Relaxed structures from a DFT study of Ag at the Σ13 (320)[001] symmetric tilt grain boundary in fcc Cu

They can include metastable forms and reference structures, such as a clean host or a free molecule. Learned potentials proposed many of the starting structures, and made any amorphous part.

A periodic cell (AgCu150), relaxed in r2SCAN with the first 24 atoms held:
151
Lattice="5.3635 6.4461 0 -5.3635 6.4461 0 0 0 25.2424" pbc="T T T"
Cu -1.787 2.502 0
Cu 1.788 2.502 0
Cu -3.575 6.273 0
Cu 0 6.273 0
Cu 3.576 6.273 0
Cu 0 8.948 0
Cu -1.787 4.928 1.133
Cu 1.788 4.928 1.133
Cu 0 11.374 1.133
Cu 0 1.008 1.271
Cu -1.787 7.453 1.271
Cu 1.788 7.454 1.271
Cu 0 3.432 1.736
Cu -1.787 9.878 1.736
Cu 1.788 9.878 1.736
Cu 0 3.432 23.506
Cu -1.787 9.878 23.506
Cu 1.788 9.878 23.506
Cu 0 1.008 23.971
Cu -1.787 7.453 23.971
Cu 1.788 7.454 23.971
Cu -1.787 4.928 24.109
Cu 1.788 4.928 24.109
Cu 0 11.374 24.109
Cu -3.577 5.949 2.436
Cu 0.001 5.95 2.436
Cu 3.576 5.952 2.435
Cu -3.574 8.445 2.695
Cu -0.002 8.445 2.695
Cu 3.575 8.446 2.697
Cu -1.788 4.419 3.408
Cu 1.793 4.42 3.418
Cu -0.005 10.866 3.418
Cu 0 0.502 3.791
Cu -1.788 6.94 3.791
Cu 1.788 6.948 3.791
Cu 0.007 2.946 4.245
Cu 1.78 9.393 4.246
Cu -1.789 9.39 4.252
Cu -3.582 5.425 4.847
Cu 0.007 5.425 4.847
Cu 3.576 5.435 4.846
Cu -3.568 7.914 5.222
Cu -0.009 7.914 5.221
Cu 3.576 7.925 5.224
Cu -1.788 3.933 5.773
Cu 1.801 3.93 5.812
Cu -0.014 10.375 5.811
Cu -1.788 6.396 6.271
Cu 1.789 6.421 6.267
Cu -0.002 12.868 6.268
Cu 0.021 2.453 6.694
Cu -1.788 8.889 6.718
Cu 1.765 8.899 6.695
Cu -3.597 4.91 7.3
Cu 0.021 4.91 7.3
Cu 3.575 4.926 7.295
Cu -3.559 7.387 7.688
Cu -0.019 7.387 7.688
Cu 3.574 7.419 7.693
Cu -1.788 3.45 8.134
Cu 1.819 3.435 8.265
Cu -0.032 9.881 8.265
Cu 1.8 5.899 8.747
Cu -0.013 12.345 8.747
Cu -1.788 5.853 8.766
Cu 0.048 1.959 9.093
Cu -1.788 8.386 9.149
Cu 1.738 8.404 9.094
Cu -3.653 4.394 9.823
Cu 0.076 4.394 9.824
Cu 3.576 4.418 9.808
Cu -3.59 6.87 10.134
Cu 0.014 6.869 10.134
Cu 3.575 6.907 10.128
Cu -1.79 2.954 10.405
Cu 1.871 2.951 10.798
Cu -0.084 9.397 10.798
Cu -1.789 5.301 11.249
Cu 1.858 5.424 11.299
Cu -0.071 11.87 11.299
Cu 0.007 1.537 11.446
Cu 1.78 7.983 11.447
Cu -1.788 7.824 11.467
Cu 0.321 3.911 12.547
Cu 1.466 10.357 12.545
Cu -1.788 2.722 12.642
Cu -3.633 6.582 12.584
Cu 0.058 6.581 12.584
Cu 3.576 6.602 12.623
Cu -1.788 10.332 12.618
Cu -1.787 7.884 13.739
Cu 0.009 1.504 13.79
Ag -1.788 5.203 13.845
Cu 1.779 7.95 13.791
Cu 1.819 5.397 13.921
Cu -0.031 11.843 13.921
Cu 1.837 2.949 14.419
Cu -0.047 9.395 14.419
Cu -1.787 2.831 14.9
Cu 3.577 6.837 15.108
Cu -3.58 6.856 15.088
Cu 0.006 6.856 15.088
Cu 3.576 4.379 15.403
Cu 0.079 4.348 15.471
Cu 1.709 10.794 15.471
Cu -1.787 8.361 16.075
Cu 0.07 1.912 16.157
Cu 1.72 8.358 16.157
Cu -1.787 5.838 16.499
Cu 1.793 5.865 16.487
Cu -0.004 12.311 16.488
Cu 1.831 3.405 16.978
Cu -0.043 9.851 16.978
Cu -1.787 3.431 17.13
Cu 3.576 7.397 17.539
Cu -3.547 7.358 17.554
Cu -0.028 7.358 17.554
Cu 3.576 4.907 17.936
Cu -3.601 4.887 17.958
Cu 0.025 4.887 17.958
Cu 0.028 2.432 18.55
Cu -1.787 8.866 18.522
Cu 1.762 8.879 18.55
Cu -1.788 6.375 18.986
Cu 1.791 6.405 18.969
Cu -0.003 12.851 18.969
Cu 1.807 3.913 19.432
Cu -0.019 10.359 19.431
Cu -1.787 3.916 19.481
Cu -3.567 7.899 20.021
Cu -0.008 7.899 20.021
Cu 3.577 7.912 20.013
Cu -3.588 5.412 20.401
Cu 0.012 5.412 20.4
Cu 3.575 5.423 20.393
Cu 0.009 2.936 20.997
Cu -1.787 9.377 20.99
Cu 1.78 9.382 20.997
Cu -0.001 0.493 21.45
Cu 1.79 6.939 21.45
Cu -1.788 6.93 21.455
Cu -1.788 4.412 21.838
Cu 1.796 4.412 21.825
Cu -0.008 10.858 21.825
Cu -3.574 8.44 22.548
Cu -0.001 8.44 22.547
Cu 3.576 8.441 22.543
Cu -3.579 5.947 22.808
Cu 0.003 5.946 22.807
Cu 3.576 5.949 22.807

A periodic cell (Cu150), relaxed in r2SCAN with the first 24 atoms held:
150
Lattice="5.3635 6.4461 0 -5.3635 6.4461 0 0 0 25.2424" pbc="T T T"
Cu -1.787 2.502 0
Cu 1.788 2.502 0
Cu -3.575 6.273 0
Cu 0 6.273 0
Cu 3.576 6.273 0
Cu 0 8.948 0
Cu -1.787 4.928 1.133
Cu 1.788 4.928 1.133
Cu 0 11.374 1.133
Cu 0 1.008 1.271
Cu -1.787 7.453 1.271
Cu 1.788 7.454 1.271
Cu 0 3.432 1.736
Cu -1.787 9.878 1.736
Cu 1.788 9.878 1.736
Cu 0 3.432 23.506
Cu -1.787 9.878 23.506
Cu 1.788 9.878 23.506
Cu 0 1.008 23.971
Cu -1.787 7.453 23.971
Cu 1.788 7.454 23.971
Cu -1.787 4.928 24.109
Cu 1.788 4.928 24.109
Cu 0 11.374 24.109
Cu -3.578 5.943 2.442
Cu 0.002 5.944 2.442
Cu 3.576 5.947 2.443
Cu -3.573 8.438 2.703
Cu -0.003 8.437 2.704
Cu 3.575 8.438 2.707
Cu -1.788 4.407 3.41
Cu 1.794 4.41 3.424
Cu -0.007 10.857 3.424
Cu 0.001 0.489 3.804
Cu -1.788 6.926 3.801
Cu 1.786 6.936 3.804
Cu 0.01 2.932 4.255
Cu -1.789 9.377 4.264
Cu 1.777 9.378 4.255
Cu -3.583 5.406 4.86
Cu 0.008 5.406 4.86
Cu 3.576 5.42 4.863
Cu -3.563 7.893 5.24
Cu -0.014 7.894 5.24
Cu 3.575 7.906 5.242
Cu -1.788 3.909 5.775
Cu 1.803 3.911 5.827
Cu -0.017 10.357 5.826
Cu -1.789 6.367 6.291
Cu 1.783 6.398 6.291
Cu 0.003 12.845 6.291
Cu 0.029 2.425 6.707
Cu -1.789 8.867 6.742
Cu 1.757 8.871 6.708
Cu -3.596 4.879 7.321
Cu 0.019 4.878 7.322
Cu 3.575 4.905 7.322
Cu -3.545 7.352 7.719
Cu -0.034 7.351 7.719
Cu 3.574 7.389 7.715
Cu -1.789 3.413 8.127
Cu 1.821 3.409 8.29
Cu -0.035 9.854 8.289
Cu -1.789 5.802 8.812
Cu 1.786 5.865 8.78
Cu 0 12.312 8.779
Cu 0.063 1.918 9.106
Cu 1.721 8.363 9.107
Cu -1.788 8.354 9.186
Cu 3.575 4.392 9.841
Cu 0.064 4.352 9.865
Cu 1.721 10.8 9.863
Cu 3.574 6.864 10.148
Cu -3.565 6.817 10.185
Cu -0.013 6.815 10.185
Cu -1.791 2.897 10.376
Cu 1.876 2.924 10.83
Cu -0.089 9.37 10.828
Cu 1.832 5.388 11.333
Cu -0.046 11.834 11.333
Cu -1.789 5.191 11.411
Cu 0.035 1.483 11.451
Cu -1.788 7.776 11.514
Cu 1.75 7.928 11.453
Cu -1.789 2.661 12.587
Cu 0.288 3.895 12.623
Cu 3.576 6.585 12.621
Cu -1.787 10.325 12.624
Cu 1.497 10.339 12.619
Cu -3.566 6.475 12.66
Cu -0.01 6.473 12.661
Cu 0.025 1.537 13.778
Cu -1.787 7.795 13.783
Cu 1.764 7.982 13.78
Cu 1.837 5.427 13.925
Cu -0.049 11.873 13.925
Cu 1.865 2.974 14.416
Cu -0.076 9.421 14.417
Cu -1.786 3.028 14.79
Cu -3.601 6.912 15.097
Cu 0.027 6.912 15.098
Cu 3.577 6.944 15.091
Cu -3.632 4.448 15.37
Cu 0.058 4.449 15.372
Cu 3.576 4.449 15.408
Cu 0.033 2.017 16.122
Cu -1.787 8.421 16.072
Cu 1.757 8.464 16.123
Cu -1.788 5.893 16.415
Cu 1.804 5.94 16.471
Cu -0.014 12.385 16.471
Cu 1.816 3.475 16.954
Cu -0.028 9.921 16.953
Cu -1.787 3.5 17.071
Cu -3.562 7.429 17.529
Cu -0.013 7.429 17.529
Cu 3.577 7.454 17.533
Cu -3.592 4.948 17.907
Cu 0.016 4.949 17.908
Cu 3.576 4.957 17.925
Cu 0.017 2.484 18.53
Cu -1.787 8.923 18.506
Cu 1.773 8.93 18.53
Cu -1.788 6.429 18.946
Cu 0.001 0.002 18.956
Cu 1.787 6.449 18.956
Cu 1.796 3.956 19.412
Cu -0.008 10.403 19.411
Cu -1.787 3.957 19.45
Cu -3.567 7.937 20.004
Cu -0.008 7.937 20.004
Cu 3.577 7.945 20.007
Cu -3.578 5.445 20.376
Cu 0.003 5.444 20.376
Cu 3.576 5.453 20.381
Cu 0.008 2.962 20.986
Cu -1.787 9.408 20.977
Cu 1.781 9.409 20.985
Cu 0.002 0.514 21.441
Cu -1.788 6.954 21.439
Cu 1.786 6.96 21.441
Cu -1.787 4.429 21.826
Cu 1.792 4.432 21.815
Cu -0.003 10.879 21.814
Cu -3.573 8.452 22.539
Cu -0.002 8.452 22.538
Cu 3.576 8.452 22.538
Cu -3.576 5.954 22.8
Cu 0.001 5.954 22.8
Cu 3.576 5.957 22.802

A periodic cell (AgCu149), relaxed in r2SCAN with the first 24 atoms held:
150
Lattice="5.3635 6.4461 0 -5.3635 6.4461 0 0 0 25.2424" pbc="T T T"
Cu -1.787 2.502 0
Cu 1.788 2.502 0
Cu -3.575 6.273 0
Cu 0 6.273 0
Cu 3.576 6.273 0
Cu 0 8.948 0
Cu -1.787 4.928 1.133
Cu 1.788 4.928 1.133
Cu 0 11.374 1.133
Cu 0 1.008 1.271
Cu -1.787 7.453 1.271
Cu 1.788 7.454 1.271
Cu 0 3.432 1.736
Cu -1.787 9.878 1.736
Cu 1.788 9.878 1.736
Cu 0 3.432 23.506
Cu -1.787 9.878 23.506
Cu 1.788 9.878 23.506
Cu 0 1.008 23.971
Cu -1.787 7.453 23.971
Cu 1.788 7.454 23.971
Cu -1.787 4.928 24.109
Cu 1.788 4.928 24.109
Cu 0 11.374 24.109
Cu -3.576 5.952 2.447
Cu 0 5.955 2.446
Cu 3.575 5.955 2.446
Cu -3.576 8.452 2.71
Cu -0.001 8.452 2.71
Cu 3.577 8.452 2.711
Cu -1.786 4.43 3.434
Cu 1.788 4.431 3.433
Cu -0.002 10.876 3.433
Cu 0.002 0.512 3.808
Cu -1.79 6.958 3.808
Cu 1.788 6.961 3.809
Cu 0.003 2.963 4.275
Cu -1.791 9.409 4.275
Cu 1.787 9.409 4.269
Cu -3.575 5.441 4.876
Cu 0.002 5.449 4.874
Cu 3.575 5.449 4.874
Cu -0.006 7.943 5.249
Cu 3.581 7.943 5.249
Cu -3.576 7.94 5.251
Cu -1.782 3.954 5.844
Cu 1.788 3.958 5.844
Cu -0.005 10.4 5.844
Cu -1.792 6.439 6.299
Cu 1.788 6.45 6.3
Cu 0.004 12.886 6.299
Cu 1.787 8.932 6.729
Cu 0.008 2.484 6.75
Cu -1.797 8.93 6.75
Cu -3.575 4.934 7.349
Cu 0.004 4.951 7.34
Cu 3.572 4.952 7.34
Cu -3.577 7.432 7.729
Cu -0.015 7.441 7.723
Cu 3.589 7.441 7.722
Cu -1.771 3.477 8.306
Cu 1.788 3.48 8.314
Cu -0.016 9.923 8.306
Cu -1.796 5.918 8.796
Cu 1.788 5.948 8.788
Cu 0.008 12.364 8.796
Cu 1.788 8.461 9.111
Cu 0.018 2.006 9.177
Cu -1.806 8.452 9.177
Cu -3.576 4.417 9.897
Cu 0.043 4.464 9.865
Cu 3.532 4.463 9.866
Cu -3.576 6.925 10.176
Cu -0.022 6.925 10.158
Cu 3.597 6.925 10.158
Cu -1.684 3.074 10.798
Cu -0.103 9.519 10.798
Cu 1.787 2.991 10.883
Cu -1.794 5.437 11.347
Cu 0.006 11.883 11.347
Cu 1.788 5.406 11.363
Cu -0.013 1.501 11.501
Cu -1.775 7.948 11.501
Ag 1.788 8.09 11.57
Cu -0.012 3.896 12.637
Cu -3.575 6.638 12.633
Cu -1.777 10.342 12.637
Cu -0.023 6.526 12.661
Cu 3.599 6.525 12.661
Cu 1.788 10.487 12.664
Cu -0.019 1.484 13.771
Cu -1.768 7.93 13.771
Cu 1.788 5.341 13.907
Cu -1.81 5.397 13.921
Cu 1.788 7.794 13.921
Cu 0.023 11.843 13.921
Cu 1.788 2.946 14.373
Cu -1.826 2.957 14.37
Cu 0.04 9.403 14.37
Cu -3.575 6.899 15.088
Cu -0.042 6.865 15.123
Cu 3.618 6.865 15.123
Cu -0.016 4.375 15.344
Cu 3.592 4.375 15.344
Cu -3.575 4.393 15.381
Cu 0.003 1.967 16.082
Cu -1.79 8.413 16.082
Cu 1.788 8.419 16.141
Cu 1.788 5.889 16.439
Cu -1.807 5.881 16.473
Cu 0.02 12.327 16.473
Cu -1.782 3.436 16.93
Cu 1.788 3.443 16.912
Cu -0.006 9.883 16.93
Cu -3.575 7.405 17.528
Cu -0.009 7.404 17.538
Cu 3.585 7.404 17.538
Cu -3.576 4.901 17.914
Cu 0.003 4.912 17.889
Cu 3.572 4.912 17.889
Cu 0.006 2.457 18.497
Cu -1.793 8.903 18.497
Cu 1.788 8.903 18.523
Cu 1.788 6.416 18.941
Cu -1.791 6.414 18.954
Cu 0.004 12.86 18.954
Cu -1.78 3.929 19.4
Cu 1.788 3.931 19.392
Cu -0.007 10.375 19.4
Cu -3.575 7.921 19.999
Cu -0.003 7.922 20.002
Cu 3.58 7.922 20.002
Cu -3.576 5.424 20.374
Cu 0.003 5.428 20.365
Cu 3.573 5.428 20.365
Cu 0.004 2.947 20.97
Cu -1.791 9.394 20.97
Cu 1.788 9.395 20.978
Cu 0.001 0.499 21.438
Cu -1.788 6.945 21.438
Cu 1.788 6.947 21.434
Cu -1.784 4.42 21.81
Cu 1.788 4.42 21.808
Cu -0.004 10.866 21.81
Cu -3.575 8.446 22.536
Cu 0 8.446 22.535
Cu 3.577 8.446 22.535
Cu -3.576 5.948 22.797
Cu 0.001 5.948 22.795
Cu 3.575 5.949 22.795

A slab (AgCu149), relaxed in r2SCAN with the first 24 atoms held:
150
Lattice="5.3635 6.4461 0 -5.3635 6.4461 0 0 0 37.28" pbc="T T F"
Cu 0.001 3.443 16.398
Cu -1.787 9.889 16.398
Cu 1.788 9.889 16.398
Cu 0.001 1.024 16.873
Cu -1.787 7.47 16.873
Cu 1.788 7.47 16.873
Cu -1.787 4.942 17.011
Cu 1.788 4.942 17.011
Cu 0.001 11.388 17.011
Cu -1.787 2.52 18.138
Cu 1.788 2.519 18.138
Cu -3.575 6.287 18.144
Cu 0.001 6.287 18.144
Cu 3.576 6.287 18.144
Cu 0.001 8.966 18.138
Cu -1.787 4.937 19.281
Cu 1.788 4.937 19.281
Cu 0.001 11.383 19.281
Cu 0.001 1.023 19.424
Cu -1.787 7.469 19.424
Cu 1.788 7.469 19.424
Cu 0.001 3.444 19.907
Cu -1.787 9.89 19.907
Cu 1.788 9.89 19.907
Cu 0.002 1.497 6.509
Cu -1.786 7.943 6.509
Cu 1.79 7.943 6.509
Cu -1.786 5.475 6.939
Cu 1.789 5.475 6.939
Cu 0.002 11.921 6.939
Cu -1.786 2.986 7.359
Cu 1.79 2.986 7.359
Cu 0.002 9.432 7.359
Cu -3.574 6.944 7.828
Cu 0.002 6.944 7.828
Cu 3.577 6.944 7.828
Cu -3.574 4.456 8.281
Cu 0.002 4.456 8.281
Cu 3.577 4.456 8.281
Cu 0.002 2.006 8.865
Cu -1.786 8.452 8.865
Cu 1.79 8.452 8.866
Cu -1.786 5.961 9.346
Cu 1.79 5.962 9.346
Cu 0.002 12.408 9.346
Cu -1.787 3.485 9.824
Cu 1.789 3.485 9.824
Cu 0.001 9.931 9.824
Cu -3.575 7.449 10.346
Cu 0.001 7.449 10.346
Cu 3.577 7.449 10.346
Cu -3.575 4.963 10.797
Cu 0.001 4.963 10.797
Cu 3.577 4.963 10.797
Cu 0.001 2.487 11.333
Cu -1.787 8.933 11.333
Cu 1.789 8.933 11.333
Cu 0.001 0.013 11.823
Cu -1.787 6.459 11.823
Cu 1.789 6.459 11.823
Cu -1.787 3.963 12.284
Cu 1.789 3.963 12.284
Cu 0.001 10.409 12.284
Cu -3.575 7.951 12.849
Cu 0.001 7.951 12.849
Cu 3.576 7.951 12.85
Cu -3.575 5.461 13.259
Cu 0.001 5.461 13.258
Cu 3.577 5.461 13.259
Cu 0.001 2.972 13.833
Cu -1.787 9.418 13.833
Cu 1.789 9.418 13.834
Cu 0.001 0.527 14.32
Cu -1.787 6.973 14.32
Cu 1.789 6.973 14.32
Cu -1.787 4.44 14.703
Cu 1.789 4.44 14.703
Cu 0.001 10.886 14.703
Cu -3.575 8.464 15.41
Cu 0 8.463 15.41
Cu 3.576 8.463 15.41
Cu -3.575 5.968 15.691
Cu 0 5.968 15.691
Cu 3.576 5.968 15.691
Cu -3.575 5.97 20.596
Cu 0.001 5.97 20.595
Cu 3.576 5.97 20.596
Cu -3.574 8.465 20.883
Cu 0.001 8.465 20.883
Cu 3.576 8.465 20.882
Cu -1.787 4.444 21.592
Cu 1.79 4.445 21.593
Cu 0.001 10.892 21.593
Cu 0.001 0.531 21.973
Cu -1.786 6.976 21.973
Cu 1.788 6.976 21.973
Cu 0.002 2.976 22.459
Cu -1.785 9.423 22.461
Cu 1.788 9.422 22.46
Cu -3.573 5.467 23.028
Cu 0.002 5.466 23.026
Cu 3.577 5.468 23.028
Cu -3.572 7.957 23.443
Cu 0.002 7.956 23.446
Cu 3.576 7.957 23.443
Cu -1.787 3.97 24.014
Cu 1.79 3.97 24.014
Cu 0.001 10.417 24.017
Cu 0.002 0.021 24.469
Cu -1.785 6.466 24.473
Cu 1.788 6.466 24.473
Cu 0.001 2.493 24.956
Cu -1.784 8.939 24.961
Cu 1.787 8.939 24.961
Cu -3.573 4.973 25.487
Cu 0.002 4.972 25.483
Cu 3.576 4.973 25.487
Cu -3.572 7.46 25.944
Cu 3.575 7.46 25.944
Cu 0.002 7.458 25.956
Cu -1.787 3.486 26.477
Cu 1.79 3.486 26.477
Cu 0.002 9.932 26.485
Cu -1.781 5.971 26.96
Cu 1.786 5.971 26.96
Cu 0.002 12.414 26.951
Cu 0.002 2.011 27.434
Cu -1.783 8.456 27.443
Cu 1.788 8.456 27.443
Cu 0.003 4.488 27.946
Cu -3.572 4.482 27.95
Cu 3.577 4.481 27.95
Cu -3.578 6.976 28.413
Cu 3.583 6.976 28.413
Cu 0.003 6.98 28.455
Cu -1.775 2.99 28.983
Cu 1.781 2.99 28.983
Cu 0.003 9.43 29.007
Cu -1.78 5.472 29.463
Cu 1.786 5.472 29.463
Cu 0.003 11.911 29.466
Cu 0.003 1.508 29.912
Cu -1.827 7.987 29.903
Cu 1.832 7.987 29.902
Cu 0.003 3.968 30.347
Cu -1.795 10.449 30.353
Cu 1.801 10.449 30.353
Cu -3.572 6.473 30.777
Cu 3.578 6.472 30.777
Ag 0.003 6.535 31.088

A slab (AgCu150), relaxed in r2SCAN with the first 24 atoms held:
151
Lattice="5.3635 6.4461 0 -5.3635 6.4461 0 0 0 37.28" pbc="T T F"
Cu 0.001 3.443 16.398
Cu -1.787 9.889 16.398
Cu 1.788 9.889 16.398
Cu 0.001 1.024 16.873
Cu -1.787 7.47 16.873
Cu 1.788 7.47 16.873
Cu -1.787 4.942 17.011
Cu 1.788 4.942 17.011
Cu 0.001 11.388 17.011
Cu -1.787 2.52 18.138
Cu 1.788 2.519 18.138
Cu -3.575 6.287 18.144
Cu 0.001 6.287 18.144
Cu 3.576 6.287 18.144
Cu 0.001 8.966 18.138
Cu -1.787 4.937 19.281
Cu 1.788 4.937 19.281
Cu 0.001 11.383 19.281
Cu 0.001 1.023 19.424
Cu -1.787 7.469 19.424
Cu 1.788 7.469 19.424
Cu 0.001 3.444 19.907
Cu -1.787 9.89 19.907
Cu 1.788 9.89 19.907
Cu 0.003 1.498 6.508
Cu -1.786 7.944 6.509
Cu 1.79 7.944 6.509
Cu -1.786 5.475 6.938
Cu 1.79 5.475 6.938
Cu 0.003 11.922 6.939
Cu -1.786 2.987 7.358
Cu 1.79 2.987 7.359
Cu 0.002 9.433 7.359
Cu -3.573 6.945 7.829
Cu 0.002 6.945 7.828
Cu 3.578 6.945 7.828
Cu -3.573 4.457 8.282
Cu 0.002 4.457 8.281
Cu 3.578 4.457 8.281
Cu 0.002 2.006 8.865
Cu -1.786 8.453 8.865
Cu 1.79 8.452 8.865
Cu -1.786 5.962 9.346
Cu 1.79 5.962 9.346
Cu 0.002 12.408 9.346
Cu -1.786 3.485 9.824
Cu 1.789 3.485 9.825
Cu 0.002 9.931 9.824
Cu -3.574 7.45 10.346
Cu 0.001 7.45 10.346
Cu 3.577 7.449 10.346
Cu -3.574 4.963 10.797
Cu 0.002 4.963 10.796
Cu 3.577 4.963 10.797
Cu 0.001 2.487 11.332
Cu -1.786 8.933 11.332
Cu 1.789 8.933 11.333
Cu 0.001 0.013 11.823
Cu -1.787 6.459 11.823
Cu 1.789 6.459 11.823
Cu -1.787 3.963 12.284
Cu 1.789 3.963 12.285
Cu 0.001 10.409 12.284
Cu -3.575 7.951 12.849
Cu 0.001 7.951 12.85
Cu 3.577 7.951 12.85
Cu -3.574 5.461 13.259
Cu 0.001 5.461 13.258
Cu 3.577 5.461 13.259
Cu 0.001 2.972 13.833
Cu -1.786 9.418 13.833
Cu 1.789 9.418 13.833
Cu 0.001 0.526 14.32
Cu -1.787 6.973 14.32
Cu 1.789 6.973 14.319
Cu -1.786 4.44 14.703
Cu 1.789 4.44 14.704
Cu 0.002 10.886 14.703
Cu -3.575 8.464 15.409
Cu 0.001 8.463 15.411
Cu 3.576 8.463 15.411
Cu -3.575 5.968 15.691
Cu 0.001 5.968 15.691
Cu 3.576 5.968 15.691
Cu -3.575 5.97 20.596
Cu 0.001 5.97 20.595
Cu 3.576 5.97 20.595
Cu -3.575 8.465 20.88
Cu 0 8.465 20.883
Cu 3.576 8.464 20.883
Cu -1.786 4.444 21.593
Cu 1.789 4.444 21.595
Cu 0 10.891 21.592
Cu 0.001 0.531 21.973
Cu -1.787 6.977 21.973
Cu 1.789 6.976 21.973
Cu 0.001 2.976 22.462
Cu -1.786 9.422 22.462
Cu 1.789 9.423 22.458
Cu -3.574 5.468 23.027
Cu 0.002 5.467 23.026
Cu 3.576 5.468 23.026
Cu -3.574 7.958 23.439
Cu 0.002 7.956 23.445
Cu 3.577 7.956 23.445
Cu -1.787 3.97 24.014
Cu 1.789 3.968 24.02
Cu 0.002 10.417 24.014
Cu 0 0.021 24.469
Cu -1.785 6.468 24.469
Cu 1.789 6.466 24.473
Cu -0.001 2.493 24.964
Cu -1.784 8.939 24.964
Cu 1.789 8.94 24.958
Cu -3.574 4.975 25.485
Cu 0.003 4.972 25.483
Cu 3.575 4.972 25.483
Cu -3.574 7.463 25.937
Cu 0.003 7.46 25.95
Cu 3.575 7.46 25.95
Cu -1.789 3.486 26.479
Cu 1.789 3.484 26.488
Cu 0.005 9.932 26.479
Cu -1.784 5.973 26.95
Cu 1.79 5.967 26.963
Cu 0 12.42 26.95
Cu 1.79 8.454 27.441
Cu -0.002 2.01 27.451
Cu -1.782 8.456 27.451
Cu -3.574 4.488 27.947
Cu -0.006 4.486 27.947
Cu 3.586 4.486 27.947
Cu -3.573 6.975 28.405
Cu 0.001 6.978 28.427
Cu 3.579 6.977 28.428
Cu -1.797 2.986 28.989
Cu 1.79 3.004 28.965
Cu 0.014 9.432 28.989
Cu -1.792 5.476 29.458
Cu 1.791 5.468 29.479
Cu 0.009 11.923 29.457
Cu -0.025 1.516 29.941
Cu -1.758 7.962 29.94
Cu 1.79 7.962 29.922
Cu -0.039 4.011 30.374
Cu -1.743 10.457 30.374
Cu 1.79 10.452 30.351
Cu -3.574 6.473 30.802
Cu 0.006 6.469 30.791
Cu 3.575 6.469 30.791
Ag 1.791 2.555 31.558
